Relaxed structures from a DFT study of gaseous IrOBr2; name: dibromooxoiridium

They can include metastable forms and fragments. An ion may have rearranged or come apart. Learned potentials proposed many of the starting structures.

The neutral form of IrOBr2 (2 Br, 1 Ir and 1 O atoms, doublet), relaxed in ωB97X-D3(BJ):
4
pbc="F F F"
Ir 0.067 -0.104 -0.126
O 0.685 -1.08 -1.314
Br 0.223 2.205 -0.294
Br -0.975 -1.021 1.733

The cation of IrOBr2 (2 Br, 1 Ir and 1 O atoms, charge +1, singlet), relaxed in ωB97X-D3(BJ):
4
pbc="F F F"
Ir 0.158 -0.145 -0.13
O 1.178 -1.081 -0.967
Br -0.075 2.093 -0.383
Br -1.261 -0.866 1.48

The anion of IrOBr2 (2 Br, 1 Ir and 1 O atoms, charge -1, triplet), relaxed in ωB97X-D3(BJ):
4
pbc="F F F"
Ir -0.114 -0.015 0.004
O 1.585 0.2 -0.06
Br -0.743 0.637 2.265
Br -0.728 -0.822 -2.209
